Sb2OSTe (C2/m)

This crystal was modelled from Sb2OSSe (C2/m; itself a constructed crystal) by replacing Se by Te.

Method
Structure relaxed by r2SCAN+D3(BJ) in the program VASP. Also run on that structure: the hybrid HSE06+D3(BJ) (VASP).

Computing times, on virtual CPUs of a shared Intel Xeon server
Method | k-points | One run
r2SCAN+D3(BJ) (VASP) | 7×7×3 | 5.9 min on 2 CPUs
HSE06+D3(BJ) (VASP) | 4×4×2 | 6.8 min on 16 CPUs
One run is the wall time to compute the 10-atom cell from scratch, at fixed geometry with those k-points, plus any analysis of its bands, orbitals and charges, which differs between methods.

Spin-orbit coupling is left out of the properties listed below, though the crystal holds Sb and Te. The formation energy's elemental references include the S8 molecule.

Properties
Property | Method and value
Band gap (eV) | r2SCAN+D3(BJ) gives 0.57, HSE06+D3(BJ) gives 0.87
Formation energy (eV/atom) | r2SCAN+D3(BJ) gives −0.636
Volume per atom (Å³) | r2SCAN+D3(BJ) gives 24.69
Bulk modulus (GPa) | r2SCAN+D3(BJ) gives 26

In r2SCAN+D3(BJ) the gap is indirect. In Quantum ESPRESSO, rev-vdW-DF2 gives a band gap of 0.37 eV (while in VASP it gives 0.28 eV). Rev-vdW-DF2 in the program VASP disagrees on the band gap, giving 0.28 eV. LDA in the program GPAW disagrees on the band gap, giving 0.30 eV.

Stability
At 0 K, rev-vdW-DF2 in the program VASP finds no imaginary vibration at the zone centre.

Structure
The crystal is monoclinic (C2/m). Its primitive cell in JSON:
{"lattice_angstrom": [[5.871, -2.0622, -0.0445], [5.871, 2.0622, -0.0445], [-2.2996, 0.0, 10.2121]], "species": ["O", "O", "S", "S", "Te", "Te", "Sb", "Sb", "Sb", "Sb"], "fractional": [[0.2526, 0.2526, 0.0672], [0.7474, 0.7474, 0.9328], [0.3233, 0.3233, 0.4047], [0.6767, 0.6767, 0.5953], [0.4356, 0.4356, 0.81], [0.5644, 0.5644, 0.19], [0.1158, 0.1158, 0.4036], [0.8842, 0.8842, 0.5964], [0.2095, 0.2095, 0.8692], [0.7905, 0.7905, 0.1308]]}